Relaxed surfaces of GaSbCd3Te3 (R3m)

Miller indices refer to the conventional cell with roughly a = 9.1 Å, c = 11.1 Å. A slab's termination, or an adsorbate's site, needn't be the most stable one. Unless it was free, the lattice is the bulk crystal's, which may come from another functional.

A (11-20) slab (9 Cd, 3 Ga, 3 Sb and 9 Te atoms), relaxed in r2SCAN+rVV10 with the first 8 atoms held:
24
Lattice="6.423 0 0 -0.1118 9.0431 0 0 0 25.9043" pbc="T T F"
Te 1.405 2.257 11.751
Ga 6.366 4.52 11.751
Sb 1.428 6.648 11.751
Cd 6.242 8.866 11.751
Te 4.76 4.398 13.912
Cd 3.004 6.644 13.994
Cd 3.06 2.122 14.071
Te 4.704 8.92 14.153
Sb 1.633 2.048 6.768
Te 1.382 6.833 7.043
Cd 0.332 4.276 7.722
Ga 0.377 0.044 7.788
Cd 2.899 2.18 9.263
Cd 2.934 6.641 9.426
Te 4.622 8.971 9.426
Te 4.711 4.392 9.641
Sb 1.434 2.146 16.288
Te 1.298 6.732 16.289
Ga -0.103 9.03 16.318
Cd 6.146 4.313 16.447
Cd 3.509 2.091 18.033
Cd 3.486 6.679 17.985
Te 5.009 8.913 18.606
Te 4.752 4.424 18.884

A (11-20) slab (9 Cd, 3 Ga, 3 Sb and 9 Te atoms), relaxed in r2SCAN+rVV10:
24
Lattice="6.423 0 0 -0.1118 9.0431 0 0 0 27.9872" pbc="T T F"
Te 5.055 8.634 7.127
Cd 3.149 1.097 7.898
Te 1.544 7.016 9.221
Sb 1.22 2.214 9.378
Ga 6.168 8.986 9.437
Cd 0.203 4.732 9.872
Te 4.737 -0.001 11.642
Cd 2.922 2.208 11.568
Cd 2.887 6.798 11.699
Te 4.665 4.505 11.846
Te 1.388 2.402 13.994
Ga 6.277 4.626 13.994
Sb 1.366 6.736 13.994
Cd 6.231 9.003 13.994
Te 4.665 4.505 16.142
Te 4.737 -0.001 16.345
Cd 2.887 6.798 16.289
Cd 2.922 2.208 16.419
Cd 0.203 4.732 18.115
Sb 1.22 2.214 18.609
Ga 6.168 8.986 18.55
Te 1.544 7.016 18.766
Cd 3.149 1.097 20.089
Te 5.055 8.634 20.86

A (01-12) slab (9 Cd, 3 Ga, 3 Sb and 9 Te atoms), relaxed in r2SCAN+rVV10 with the first 8 atoms held:
24
Lattice="6.423 0 0 0 9.1229 0 0 0 25.8568" pbc="T T F"
Cd 6.242 4.561 11.712
Te 4.704 2.16 11.765
Te 4.704 6.963 11.765
Ga 6.31 0 11.887
Sb 1.372 0 14.015
Cd 2.948 2.242 14.011
Cd 2.948 6.881 14.011
Te 1.293 4.561 14.145
Te 4.645 2.445 7.011
Te 4.645 6.678 7.011
Cd 5.792 0 7.772
Ga 5.964 4.561 7.876
Cd 3.082 2.306 9.442
Cd 3.082 6.817 9.442
Sb 1.495 4.561 9.503
Te 1.414 0 9.613
Te 4.685 2.377 16.229
Te 4.685 6.746 16.229
Cd 6.325 0 16.405
Ga 6.238 4.561 16.493
Cd 2.464 2.446 17.982
Cd 2.464 6.677 17.982
Te 1.392 0 18.742
Sb 0.939 4.561 18.813

A (10-11) slab (6 Cd, 2 Ga, 2 Sb and 6 Te atoms), relaxed in r2SCAN+rVV10 with the first 6 atoms held:
16
Lattice="6.423 0 0 -0.0559 6.4227 0 0 0 27.225" pbc="T T F"
Sb 1.428 1.441 12.037
Te 4.704 4.745 11.96
Cd 6.242 3.002 13.612
Cd 2.948 6.268 13.612
Te 4.704 1.334 15.341
Te 1.293 4.716 15.341
Te 4.588 1.077 8.829
Te 1.562 5.09 8.823
Cd 6.308 3.065 8.86
Cd 3.001 3.04 10.415
Ga 6.297 6.36 10.547
Cd 2.864 2.879 17.02
Ga 6.282 6.33 16.965
Te 4.939 4.466 18.351
Sb 1.016 1.559 18.691
Cd 2.941 6.204 18.727

A (13-41) slab (15 Cd, 5 Ga, 5 Sb and 15 Te atoms), relaxed in r2SCAN+rVV10 with the first 15 atoms held:
40
Lattice="9.0438 0 0 -4.363 13.6308 0 0 0 24.6354" pbc="T T F"
Ga 0.078 9.106 10.492
Cd 4.425 9.172 10.468
Sb 2.188 7.682 10.998
Te -2.203 7.755 10.972
Cd 2.243 13 11.488
Cd -2.279 13.026 11.561
Te -0.024 11.344 11.99
Te 4.498 11.424 12.217
Ga -0.002 3.054 12.641
Cd 4.346 3.12 12.618
Sb 2.108 1.63 13.147
Te 6.761 1.703 13.121
Cd 2.164 6.948 13.638
Cd 6.686 6.973 13.71
Te -0.104 5.291 14.139
Ga 4.316 1.725 7.469
Te 4.496 9.529 7.634
Te -0.063 9.433 7.894
Cd -2.32 11.061 8.023
Cd 2.257 11.079 7.999
Te 2.206 0.083 8.749
Sb 1.733 13.618 8.824
Cd 8.636 0.893 8.924
Te 4.446 3.657 9.739
Cd 2.19 5.226 9.918
Cd 6.674 5.228 9.934
Te -0.104 3.625 9.973
Te 4.492 5.37 14.341
Sb -1.624 9.683 14.432
Ga 4.947 10.795 14.771
Cd 0.849 10.744 15.397
Te 3.021 9.049 15.474
Cd 2.3 0.706 15.788
Cd 6.906 0.909 15.995
Ga 4.784 3.854 16.541
Te 4.74 12.746 16.479
Cd 0.01 3.887 16.597
Te 0.272 13.044 16.667
Te 2.519 3.064 17.513
Sb 6.806 3.048 17.881
